Relaxed point defects in K4SbBi3O12 (R3)

Each is one defect in a periodic cell, named by the atoms that it adds and removes. Nearby atoms may have rearranged, and its site needn't be the most stable one. Unless it was free, the lattice is the bulk crystal's, which may come from another functional.

Bi in place of one O atom (Bi10K12O35Sb3, charge +4, atomic moments summing to 0.8 μB), loosely relaxed in r2SCAN:
60
Lattice="-7.0246 -4.0557 -5.7341 -7.0246 4.0557 5.7341 0 8.1114 -5.7341" pbc="T T T"
O -4.548 5.509 -9.394
O -5.066 2.34 -7.856
Sb -5.99 0.629 -7.759
Sb -10.469 4.86 -7.757
O -11.462 6.627 -7.734
Sb -4.62 6.671 -7.718
K -7.005 4.087 -7.594
O -4.649 5.033 -6.569
O -9.039 5.613 -6.574
O -7.274 1.426 -6.478
O -11.458 4.376 -6.108
O -4.398 7.777 -6.093
O -9.281 -0.146 -5.352
O -4.482 2.508 -4.985
K -2.126 6.871 -4.942
O -7.015 7.031 -4.913
K -7.069 -1.383 -4.713
Bi -3.497 0.698 -4.709
K -11.745 6.546 -4.702
K -8.83 5.444 -3.979
K -4.891 5.415 -3.928
Bi -9.443 9.405 -3.827
Bi -10.48 -0.651 -3.709
K -6.874 1.681 -3.684
O -9.505 -2.557 -3.635
O -11.393 1.268 -3.315
O -4.761 0.209 -3.184
O -11.423 4.085 -3.231
O -4.841 8.053 -3.171
O -2.741 4.163 -2.742
O -9.428 7.601 -2.696
O -8.946 0.308 -2.607
O -6.567 -1.457 -2.159
O -2.619 -1.42 -2.184
O -2.416 7.205 -2.159
O -13.972 2.943 -2.134
Bi -10.027 3.193 -1.687
K -6.972 8.185 -1.508
K -3.3 1.895 -1.27
Bi -2.359 5.36 -1.139
Bi -8.082 -0.609 -0.954
Bi -10.586 7.333 -1.007
O -9.571 5.245 -0.936
O -6.984 1.239 -0.832
O -4.44 5.42 -0.761
K -12.114 0.894 -0.688
O -11.848 3.717 -0.615
K -6.848 3.995 -0.481
O -9.733 0.159 0.194
O -9.076 8.204 0.176
O -9.47 3.002 0.508
O -6.777 6.442 0.621
O -4.996 2.649 0.779
Bi -4.773 6.742 0.847
Bi -5.836 0.692 0.872
Bi -8.173 7.417 1.872
O -7.394 1.549 2.08
O -7.015 9.208 2.068
O -8.985 5.51 2.171
K -7.021 3.954 2.833

Sb in place of one O atom (Bi9K12O35Sb4, charge +1), loosely relaxed in r2SCAN:
60
Lattice="-7.0246 -4.0557 -5.7341 -7.0246 4.0557 5.7341 0 8.1114 -5.7341" pbc="T T T"
O -4.708 5.505 -9.275
O -5.125 2.307 -7.794
Sb -6.002 0.563 -7.73
O -6.716 6.482 -7.587
Sb -4.758 6.649 -7.639
K -7.117 3.962 -7.4
O -7.383 1.406 -6.52
O -4.575 4.987 -6.498
O -9.194 5.578 -6.511
O -4.618 7.701 -5.965
O -9.552 2.567 -4.932
O -4.33 2.312 -4.804
K -2.215 6.83 -4.845
K -11.974 6.58 -4.732
O -7.508 7.432 -4.664
K -7.156 -1.442 -4.556
Bi -9.601 9.213 -3.955
K -6.863 1.69 -3.886
K -9.113 5.205 -3.848
K -4.873 5.463 -3.805
O -11.701 1.007 -3.569
O -0.05 5.145 -3.605
O -2.585 9.503 -3.645
O -11.551 3.968 -3.238
O -5.062 8.104 -3.178
O -4.907 0.127 -3.039
O -8.87 0.109 -2.858
O -2.719 4.215 -2.717
O -9.566 7.522 -2.698
O -2.594 7.155 -2.215
O -4.489 10.659 -2.126
O -2.629 -1.269 -1.979
K -9.689 2.519 -1.96
Sb -3.57 8.873 -2.019
K -3.658 1.971 -1.639
K -7.134 8.139 -1.568
Bi -8.323 -0.619 -0.976
K -12.334 1.092 -1.038
Bi -2.436 5.399 -0.982
O -9.508 5.307 -0.895
Bi -10.568 7.143 -0.904
O -7.245 1.286 -0.808
O -4.56 5.433 -0.84
O -12.199 3.736 -0.473
O -4.663 8.451 -0.44
O -10.065 0.219 -0.163
K -6.985 4.142 -0.125
O -2.392 3.61 0.153
O -9.098 8.18 0.251
O -4.974 2.542 0.524
O -6.727 6.616 0.583
Bi -4.663 6.747 0.836
Bi -5.985 0.792 0.855
Bi -10.621 4.364 0.869
Bi -3.532 3.324 1.876
Bi -8.166 7.371 1.914
O -7.384 2.365 2.102
O -8.736 5.162 2.205
Sb -7.951 3.725 3.358
O -7.039 6.952 3.624

Sb in place of one O atom (Bi9K12O35Sb4, charge +3), loosely relaxed in r2SCAN:
60
Lattice="-7.0246 -4.0557 -5.7341 -7.0246 4.0557 5.7341 0 8.1114 -5.7341" pbc="T T T"
O -7.039 1.169 -9.343
O -4.567 5.548 -9.255
O -11.418 6.574 -7.852
O -5.019 2.331 -7.789
O -6.668 6.523 -7.644
Sb -4.729 6.654 -7.61
K -7.073 3.961 -7.483
Bi -3.558 3.199 -6.564
O -9.095 5.511 -6.567
O -7.29 1.432 -6.512
O -4.57 5.039 -6.463
O -4.644 7.757 -5.992
O -2.081 4.165 -5.43
O -9.5 2.585 -4.971
K -2.179 6.907 -4.889
Bi -3.899 0.556 -4.828
O -4.6 2.509 -4.801
K -12.05 6.512 -4.797
K -7.109 -1.486 -4.61
O -7.55 7.418 -4.646
Bi -9.593 8.879 -3.977
K -9.066 5.086 -3.931
K -7.103 1.789 -3.818
K -4.796 5.427 -3.726
O -2.566 9.477 -3.706
O -11.6 1.032 -3.582
O -11.504 4.023 -3.263
O -5.066 8.087 -3.174
O -4.964 0.198 -3.029
O -8.886 0.113 -2.794
O -2.65 4.138 -2.668
O -9.453 7.347 -2.578
O -2.553 7.119 -2.267
O -13.94 2.969 -2.096
Sb -3.513 8.838 -2.058
Sb -12.969 4.669 -2.025
O -2.657 -1.147 -1.872
K -9.991 2.368 -1.747
K -12.99 0.573 -1.526
K -7.078 8.37 -1.47
K -3.478 1.906 -1.444
Bi -8.314 -0.672 -0.982
Bi -2.358 5.399 -0.99
O -4.481 5.434 -0.84
O -7.379 1.315 -0.657
O -9.57 5.353 -0.557
O -12.127 3.696 -0.471
K -6.795 4.215 -0.478
O -4.589 8.432 -0.464
O -10.168 0.022 -0.083
O -2.307 3.648 0.204
O -4.998 2.564 0.528
O -6.7 6.619 0.583
Bi -4.607 6.751 0.828
Bi -5.978 0.798 0.886
Bi -3.505 3.306 1.867
Bi -8.07 7.433 1.943
Sb -8.666 3.47 2.307
O -7.046 2.535 2.467
O -8.622 5.359 2.539

Sb in place of one O atom (Bi9K12O35Sb4, charge +5), loosely relaxed in r2SCAN:
60
Lattice="-7.0246 -4.0557 -5.7341 -7.0246 4.0557 5.7341 0 8.1114 -5.7341" pbc="T T T"
O -6.907 1.173 -9.268
O -9.421 5.704 -9.042
O -6.524 6.496 -7.966
O -6.969 -1.068 -7.69
O -11.528 6.634 -7.715
Sb -4.563 6.699 -7.71
Sb -5.889 0.641 -7.627
K -7.015 3.918 -7.56
Sb -10.585 4.835 -7.629
Bi -8.062 7.091 -6.766
Bi -9.395 1.463 -6.611
Bi -3.515 3.33 -6.571
O -4.639 5.08 -6.594
O -7.296 1.506 -6.485
O -9.204 5.517 -6.245
O -4.407 7.778 -6.075
O -11.61 4.461 -6.017
O -5.063 -0.068 -5.916
O -2.042 4.285 -5.428
O -9.349 -0.286 -5.325
K -7.143 -1.511 -4.823
O -9.477 2.608 -4.804
O -4.531 2.733 -4.794
K -2.098 6.896 -4.78
O -7.178 7.191 -4.842
Bi -3.621 0.894 -4.715
Bi -11.594 2.762 -4.716
K -11.853 6.705 -4.73
K -6.93 1.685 -3.931
Bi -10.577 -0.65 -3.714
Bi -1.085 3.465 -3.713
K -4.85 5.376 -3.72
Bi -9.464 9.273 -3.645
K -9.063 5.014 -3.507
O -4.971 8.119 -3.143
O -4.663 0.26 -3.042
O -11.425 3.832 -2.925
O -2.641 4.328 -2.585
O -9.291 7.547 -2.618
O -9.009 0.371 -2.37
O -2.531 7.252 -2.151
O -11.934 6.417 -2.064
O -9.558 10.676 -2.095
K -3.403 2.055 -1.379
K -6.967 8.24 -1.347
O -6.946 1.043 -1.073
K -11.956 1.472 -1.028
Sb -8.69 1.943 -0.989
O -9.503 5.481 -0.659
O -4.473 5.575 -0.718
K -6.754 4.43 -0.243
O -9.636 0.501 0.054
O -5.036 2.552 0.695
Bi -5.806 0.676 0.819
O -6.647 6.723 0.765
O -7.863 2.116 1.153
O -11.489 1.555 2.013
O -4.803 5.021 2.184
O -8.99 5.539 2.174
K -7.14 3.927 3.077

Sb in place of one O atom (Bi9K12O35Sb4, charge -1), loosely relaxed in r2SCAN:
60
Lattice="-7.0246 -4.0557 -5.7341 -7.0246 4.0557 5.7341 0 8.1114 -5.7341" pbc="T T T"
O -7.04 1.112 -9.338
O -4.616 5.493 -9.295
O -5.075 2.306 -7.829
O -6.716 6.465 -7.665
Sb -4.773 6.653 -7.665
K -7.053 3.968 -7.269
O -9.183 5.544 -6.564
O -7.306 1.386 -6.502
O -4.588 4.975 -6.496
O -4.642 7.716 -6.036
O -9.506 2.546 -4.904
O -4.373 2.317 -4.841
K -11.979 6.606 -4.759
K -2.365 6.85 -4.794
O -7.667 7.227 -4.745
K -7.153 -1.509 -4.578
Bi -9.504 9.2 -3.997
K -6.937 1.632 -3.85
K -9.183 5.211 -3.873
K -4.961 5.364 -3.799
O -2.558 9.447 -3.68
O -11.636 1.027 -3.553
O -11.53 3.956 -3.228
O -4.943 0.117 -3.112
O -4.871 7.872 -3.094
O -8.918 0.041 -2.896
O -2.707 4.261 -2.748
O -9.493 7.556 -2.661
O -4.489 10.567 -2.161
O -2.408 7.13 -2.14
O -2.705 -1.276 -1.987
K -9.687 2.462 -1.966
Sb -12.985 4.619 -2
Sb -3.528 8.793 -2.032
K -3.876 2.097 -1.722
K -7.039 8.243 -1.563
K -12.344 1.055 -1.094
Bi -8.342 -0.63 -0.983
Bi -2.377 5.382 -0.965
O -7.398 1.28 -0.886
O -9.491 5.334 -0.887
Bi -10.546 7.172 -0.911
O -4.513 5.442 -0.845
O -12.151 3.7 -0.497
O -4.588 8.443 -0.369
O -10.136 0.208 -0.145
K -7.01 4.121 -0.04
O -2.313 3.591 0.108
O -9.069 8.215 0.231
O -4.945 2.645 0.487
O -6.721 6.625 0.59
Bi -4.634 6.724 0.845
Bi -5.991 0.773 0.943
Bi -10.617 4.369 0.867
Bi -3.543 3.265 1.821
Bi -8.158 7.414 1.909
O -7.436 2.745 2.255
O -8.889 5.33 2.286
Sb -8.141 3.932 3.524
O -7.013 6.968 3.604

Sb in place of one O atom (Bi9K12O35Sb4, charge -3), loosely relaxed in r2SCAN:
60
Lattice="-7.0246 -4.0557 -5.7341 -7.0246 4.0557 5.7341 0 8.1114 -5.7341" pbc="T T T"
O -9.526 5.444 -9.323
O -6.912 1.186 -9.238
O -5.069 2.379 -7.73
O -9.241 3.221 -7.7
O -6.602 6.388 -7.658
Sb -4.691 6.636 -7.656
Sb -5.884 0.647 -7.621
Sb -10.384 4.848 -7.603
K -6.909 4.044 -6.672
Bi -9.359 1.394 -6.639
O -9.03 5.708 -6.508
O -7.298 1.389 -6.406
O -4.476 5.106 -6.392
O -11.465 4.488 -5.982
O -4.453 7.862 -6.05
O -10.036 8.179 -5.621
O -9.449 2.573 -4.795
Bi -11.567 2.744 -4.759
K -2.324 6.885 -4.677
O -4.516 2.56 -4.578
K -11.97 6.769 -4.565
Bi -5.712 8.582 -4.568
K -7.088 -1.359 -4.479
Bi -3.683 0.641 -4.535
O -6.886 6.855 -4.54
K -6.966 1.743 -3.87
K -9.123 5.533 -3.91
K -4.978 5.102 -3.651
O -4.699 -2.551 -3.634
O -11.383 3.967 -3.071
O -5.049 0.22 -2.958
O -4.649 7.82 -2.963
O -8.955 0.134 -2.8
O -9.421 7.889 -2.781
O -2.63 4.391 -2.664
O -2.746 -1.194 -2.113
O -13.923 2.973 -2.065
O -4.515 10.561 -2.101
K -3.604 2.037 -1.577
Sb -9.34 2.965 -1.563
K -6.991 8.004 -1.602
O -7.535 2.405 -1.508
O -8.953 4.811 -1.348
K -12.017 1.275 -0.991
Bi -8.117 -0.474 -0.88
Bi -10.384 7.354 -0.87
O -4.442 5.549 -0.763
O -12.076 3.869 -0.353
K -6.695 4.209 0.123
O -2.348 3.63 0.171
O -8.785 8.51 0.296
O -4.872 2.381 0.653
O -6.568 6.749 0.651
Bi -9.551 1.426 1.719
O -7.26 1.629 1.879
Bi -3.487 3.302 1.925
Bi -8.069 7.54 1.941
O -4.783 4.986 2.131
O -8.822 5.636 2.099
K -7.307 3.843 3.246

Sb in place of one O atom (Bi9K12O35Sb4, charge +2, atomic moments summing to 0.9 μB), loosely relaxed in r2SCAN:
60
Lattice="-7.0246 -4.0557 -5.7341 -7.0246 4.0557 5.7341 0 8.1114 -5.7341" pbc="T T T"
O -4.646 5.486 -9.285
O -5.108 2.315 -7.792
Sb -5.998 0.567 -7.729
O -6.695 6.474 -7.624
Sb -4.748 6.637 -7.641
K -7.123 3.954 -7.376
O -7.377 1.398 -6.515
O -4.574 4.986 -6.502
O -9.201 5.62 -6.503
O -4.563 7.708 -5.992
O -9.555 2.564 -4.925
O -4.34 2.297 -4.789
K -2.197 6.824 -4.815
K -11.981 6.578 -4.736
O -7.513 7.44 -4.677
K -7.178 -1.442 -4.59
K -6.871 1.679 -3.886
K -9.11 5.187 -3.863
Bi -9.574 9.175 -3.9
K -4.875 5.453 -3.775
O -11.714 1.009 -3.559
O -0.044 5.154 -3.6
O -2.601 9.517 -3.64
O -11.553 3.977 -3.239
O -5.067 8.106 -3.177
O -4.874 0.101 -3.059
O -8.888 0.122 -2.843
O -2.715 4.229 -2.717
O -9.498 7.517 -2.658
O -2.593 7.171 -2.2
O -4.495 10.675 -2.102
O -2.619 -1.352 -2.04
K -9.686 2.54 -1.975
Sb -3.574 8.883 -2.012
K -3.747 2.037 -1.652
K -7.103 8.156 -1.524
Bi -8.289 -0.615 -0.997
K -12.331 1.09 -1.035
Bi -2.435 5.405 -0.975
O -9.513 5.312 -0.893
Bi -10.581 7.145 -0.871
O -7.183 1.254 -0.849
O -4.562 5.435 -0.835
O -12.194 3.73 -0.475
O -4.652 8.457 -0.43
K -6.993 4.158 -0.185
O -10.007 0.32 -0.121
O -2.417 3.609 0.156
O -9.106 8.178 0.258
O -5.035 2.56 0.57
O -6.735 6.61 0.598
Bi -5.952 0.756 0.829
Bi -4.666 6.745 0.843
Bi -10.622 4.358 0.853
Bi -3.548 3.333 1.882
Bi -8.161 7.386 1.926
O -7.55 2.293 2.02
O -8.764 5.151 2.208
Sb -7.977 3.717 3.312
O -7.038 6.949 3.629

Sb in place of one O atom (Bi9K12O35Sb4, charge +4, atomic moments summing to 0.8 μB), loosely relaxed in r2SCAN:
60
Lattice="-7.0246 -4.0557 -5.7341 -7.0246 4.0557 5.7341 0 8.1114 -5.7341" pbc="T T T"
O -6.918 1.182 -9.266
O -9.422 5.706 -9.033
O -6.532 6.478 -7.95
O -2.548 6.638 -7.803
O -6.973 -1.058 -7.691
O -11.527 6.649 -7.711
Sb -4.573 6.696 -7.693
Sb -5.899 0.648 -7.625
K -7.024 3.921 -7.565
Sb -10.596 4.839 -7.624
Bi -8.085 7.087 -6.763
Bi -9.405 1.464 -6.613
Bi -3.512 3.308 -6.555
O -4.641 5.068 -6.575
O -7.313 1.519 -6.489
O -9.233 5.5 -6.234
O -4.422 7.776 -6.051
O -11.641 4.458 -6.026
O -5.096 -0.059 -5.933
O -2.038 4.296 -5.422
O -9.35 -0.289 -5.339
K -7.133 -1.494 -4.806
O -9.485 2.607 -4.803
O -4.478 2.671 -4.775
K -2.108 6.901 -4.784
O -7.192 7.201 -4.831
Bi -3.565 0.81 -4.723
Bi -11.602 2.768 -4.717
K -11.817 6.7 -4.711
K -6.886 1.672 -3.942
O -4.485 -2.508 -3.7
Bi -10.568 -0.637 -3.714
Bi -1.095 3.467 -3.713
K -4.841 5.386 -3.741
Bi -9.461 9.284 -3.644
K -9.058 5.011 -3.497
O -4.973 8.134 -3.138
O -4.677 0.247 -3.027
O -11.433 3.853 -2.941
O -2.652 4.336 -2.583
O -9.314 7.539 -2.608
O -8.994 0.381 -2.417
O -2.543 7.253 -2.151
O -11.953 6.42 -2.054
K -3.42 2.052 -1.404
K -6.985 8.195 -1.369
O -6.926 1.047 -1.098
K -11.943 1.49 -1.029
Sb -8.666 1.946 -1.009
O -9.473 5.487 -0.687
O -4.483 5.578 -0.719
K -6.758 4.432 -0.214
O -9.621 0.504 0.017
O -5.008 2.56 0.694
Bi -5.827 0.697 0.821
O -6.644 6.734 0.764
O -7.818 2.122 1.127
O -4.809 5.028 2.183
O -8.947 5.555 2.184
K -7.137 3.912 3.086

Sb in place of one K atom (Bi9K11O36Sb4, charge +4), loosely relaxed in r2SCAN:
60
Lattice="-7.0246 -4.0557 -5.7341 -7.0246 4.0557 5.7341 0 8.1114 -5.7341" pbc="T T T"
O -7.082 1.253 -9.38
O -4.569 5.411 -9.381
O -9.429 5.501 -9.386
O -5.445 2.793 -7.958
O -8.91 3.315 -7.958
O -6.721 6.057 -7.957
Sb -5.993 0.792 -7.782
Sb -10.366 4.792 -7.781
Sb -4.716 6.583 -7.781
O -7.142 -0.81 -7.673
O -2.755 6.382 -7.67
O -11.174 6.59 -7.671
Sb -7.025 4.054 -7.22
Bi -9.375 1.44 -6.595
Bi -3.585 3.323 -6.591
Bi -8.111 7.398 -6.592
O -7.261 2.095 -6.456
O -5.208 4.828 -6.454
O -8.608 5.243 -6.459
O -5.208 0.129 -6.117
O -11.338 4.444 -6.117
O -4.529 7.595 -6.115
O -9.23 -0.316 -5.469
O -2.134 4.328 -5.47
O -9.706 8.153 -5.469
K -6.946 -1.622 -4.956
K -11.98 6.828 -4.957
K -2.146 6.959 -4.955
Bi -3.603 0.701 -4.789
O -9.511 2.601 -4.817
O -4.524 2.632 -4.812
Bi -11.645 2.771 -4.785
O -7.037 6.927 -4.817
Bi -5.829 8.693 -4.785
Bi -10.428 -0.717 -3.774
Bi -1.191 3.49 -3.772
Bi -9.454 9.39 -3.772
K -6.988 1.676 -3.711
K -9.105 5.215 -3.713
K -4.983 5.277 -3.707
O -11.662 0.979 -3.583
O -2.042 1.573 -3.583
O -7.369 9.607 -3.584
O -4.848 0.11 -3.156
O -11.531 4.149 -3.158
O -4.698 7.911 -3.15
O -8.834 0.101 -2.615
O -2.699 4.46 -2.615
O -9.543 7.598 -2.614
K -3.626 2.018 -1.468
K -10.488 2.133 -1.472
K -6.961 8.012 -1.469
O -6.916 1.019 -0.836
O -9.703 5.478 -0.839
O -4.451 5.661 -0.833
K -7.025 4.053 -0.163
O -4.965 2.473 0.788
O -9.425 3.06 0.783
O -6.688 6.627 0.787
K -7.022 4.054 3.089

Sb in place of one K atom (Bi9K11O36Sb4, charge +3, atomic moments summing to 0.8 μB), loosely relaxed in r2SCAN:
60
Lattice="-7.0246 -4.0557 -5.7341 -7.0246 4.0557 5.7341 0 8.1114 -5.7341" pbc="T T T"
O -7.05 1.233 -9.359
O -4.568 5.445 -9.357
O -9.46 5.487 -9.36
O -5.272 2.642 -7.899
O -9.123 3.244 -7.902
O -6.679 6.281 -7.9
O -7.118 -0.861 -7.678
Sb -5.968 0.747 -7.747
Sb -10.417 4.794 -7.746
O -2.724 6.428 -7.676
O -11.235 6.594 -7.678
Sb -4.69 6.625 -7.746
Sb -7.024 4.053 -7.363
Bi -9.402 1.431 -6.614
O -7.283 2 -6.55
Bi -3.564 3.31 -6.615
O -5.119 4.857 -6.551
O -8.677 5.306 -6.551
Bi -8.11 7.424 -6.611
O -5.181 0.071 -6.081
O -11.398 4.451 -6.081
O -4.496 7.646 -6.081
O -9.248 -0.33 -5.47
O -2.115 4.321 -5.472
O -9.711 8.173 -5.47
K -6.954 -1.618 -4.917
K -11.974 6.833 -4.917
K -2.147 6.952 -4.916
Bi -3.583 0.708 -4.784
O -9.511 2.59 -4.828
O -4.51 2.634 -4.827
Bi -11.642 2.748 -4.785
O -7.048 6.936 -4.827
Bi -5.847 8.706 -4.782
Bi -10.442 -0.721 -3.769
K -6.984 1.648 -3.766
Bi -1.179 3.483 -3.769
K -9.131 5.224 -3.767
K -4.96 5.293 -3.767
Bi -9.452 9.403 -3.768
O -11.676 0.971 -3.572
O -2.027 1.567 -3.572
O -7.37 9.624 -3.572
O -4.795 0.154 -3.133
O -11.519 4.073 -3.133
O -4.761 7.935 -3.13
O -8.872 0.136 -2.622
O -2.709 4.41 -2.622
O -9.494 7.614 -2.623
K -3.627 2.028 -1.464
K -10.477 2.126 -1.467
K -6.968 8.006 -1.466
O -6.937 1.065 -0.822
O -9.655 5.474 -0.824
O -4.482 5.623 -0.825
K -7.025 4.054 -0.175
O -4.975 2.485 0.785
O -9.41 3.063 0.781
O -6.689 6.614 0.786
K -7.022 4.053 3.101

One interstitial K atom (Bi18K25O72Sb6, charge +1), relaxed in r2SCAN:
121
Lattice="0 -8.1114 -11.4682 7.0246 4.0557 -11.4682 7.0246 -4.0557 11.4682" pbc="T T T"
K 7.027 -4.056 -20.279
K 7.026 -4.06 -17.27
O 4.565 -5.521 -16.312
O 9.525 -5.457 -16.311
O 6.989 -1.195 -16.31
K 7.036 -6.658 -15.103
K 4.773 -2.767 -15.1
K 9.272 -2.752 -15.105
K 10.444 -6.054 -12.942
K 3.584 -6.022 -12.94
K 7.047 -0.097 -12.942
O 6.966 -6.961 -12.207
O 9.572 -2.66 -12.209
O 4.543 -2.552 -12.208
K 7.026 -4.058 -11.604
O 4.328 -7.952 -11.182
O 11.748 -4.448 -11.182
O 5.002 0.228 -11.181
O 9.042 -5.611 -10.729
O 4.675 -5.026 -10.729
O 7.364 -1.535 -10.733
Bi 8.151 -7.485 -10.511
Bi 3.498 -3.317 -10.512
Bi 9.432 -1.372 -10.513
Bi 4.603 -6.746 -9.497
Bi 10.566 -4.812 -9.496
Bi 5.911 -0.615 -9.497
O 2.45 -6.675 -9.302
O 11.583 -6.712 -9.301
O 6.688 -6.554 -9.254
O 9.357 -3.104 -9.256
O 5.035 -2.516 -9.255
O 7.048 1.215 -9.302
O 9.245 -8.3 -8.896
O 2.246 -3.857 -8.895
O 9.591 -0.017 -8.896
O 4.606 -8.544 -8.371
O 12.122 -3.911 -8.371
O 4.354 0.283 -8.372
K 7.027 -4.058 -8.268
O 11.741 -8.987 -7.787
O 0.4 -5.674 -7.788
O 9.604 -5.636 -7.778
O 4.371 -5.502 -7.777
O 7.106 -1.037 -7.779
O 8.94 2.489 -7.788
Sb 10.582 -7.388 -7.681
Sb 2.366 -5.471 -7.681
Sb 8.134 0.686 -7.682
K 7.061 -8.263 -7.23
K 3.368 -1.985 -7.23
K 10.648 -1.927 -7.229
Bi 3.492 -8.815 -6.627
Bi 12.915 -4.74 -6.626
Bi 4.674 1.383 -6.627
O 2.371 -7.059 -6.435
O 11.951 -6.587 -6.433
O 6.756 1.471 -6.434
O 9.484 -7.784 -6.09
O 2.572 -4.324 -6.089
O 9.025 -0.066 -6.09
O 11.348 -3.892 -5.451
O 4.723 -0.398 -5.45
O 5.008 -7.882 -5.449
O 7.371 -9.662 -5.007
O 2.001 -1.555 -5.005
O 11.709 -0.956 -5.004
K 9.157 -5.376 -4.871
K 4.821 -5.244 -4.868
K 7.102 -1.552 -4.872
Bi 9.439 -9.48 -4.791
Bi 1.126 -3.437 -4.79
Bi 10.516 0.742 -4.792
Bi 5.929 -8.731 -3.765
Bi 11.623 -2.672 -3.765
Bi 3.529 -0.771 -3.765
O 5.039 -10.622 -3.554
O 7.071 -6.923 -3.579
O 4.525 -2.664 -3.58
O 9.487 -2.587 -3.58
O 13.707 -2.497 -3.553
O 2.336 0.946 -3.555
O 9.592 -8.198 -3.146
O 2.161 -4.211 -3.146
O 9.33 0.233 -3.146
O 4.395 -7.868 -2.598
O 11.644 -4.432 -2.597
O 5.042 0.128 -2.597
O 9.064 -5.708 -2.133
O 4.58 -4.997 -2.133
O 7.438 -1.468 -2.135
O 7.11 -9.163 -2.03
Sb 8.143 -7.443 -1.959
Sb 3.537 -3.333 -1.959
O 2.565 -1.578 -2.031
Sb 9.401 -1.398 -1.958
O 11.407 -1.436 -2.028
K 7.027 -4.058 -1.703
Bi 4.68 -6.717 -0.879
Bi 10.502 -4.76 -0.879
Bi 5.897 -0.697 -0.879
O 6.772 -6.622 -0.714
O 9.373 -2.996 -0.715
O 4.933 -2.555 -0.716
O 9.052 -8.165 -0.367
O 2.455 -3.758 -0.368
O 9.572 -0.249 -0.366
K 7.122 -9.433 0.869
O 4.547 -5.533 0.911
O 9.544 -5.467 0.912
K 2.322 -1.453 0.867
K 11.634 -1.286 0.872
O 6.989 -1.174 0.912
K 7.04 -6.431 2.013
K 4.965 -2.884 2.015
K 9.076 -2.86 2.015
O 6.994 -6.975 4.96
O 4.517 -2.57 4.959
O 9.57 -2.628 4.959
K 7.028 -4.059 5.589
K 7.027 -4.058 8.918
